Relaxed crystal structures

Y4HgSe2 (Cmcm), relaxed in r2SCAN+rVV10:
{"group": "Cmcm", "cell": {"a": 4.033, "b": 13.145, "c": 13.917}, "sites": [["Y", "4a", 0, 0, 0], ["Y", "4c", 0, 0.4369, 0.25], ["Y", "8f", 0, 0.2739, 0.6244], ["Hg", "4c", 0, 0.1096, 0.25], ["Se", "8f", 0, 0.3626, 0.0592]]}

Li2HgSiSe4 (I-42m), relaxed in r2SCANh:
{"group": "I-42m", "cell": {"a": 5.751, "c": 11.556}, "sites": [["Li", "4d", 0, 0.5, 0.25], ["Hg", "2a", 0, 0, 0], ["Si", "2b", 0, 0, 0.5], ["Se", "8i", 0.2189, 0.2189, 0.3773]]}
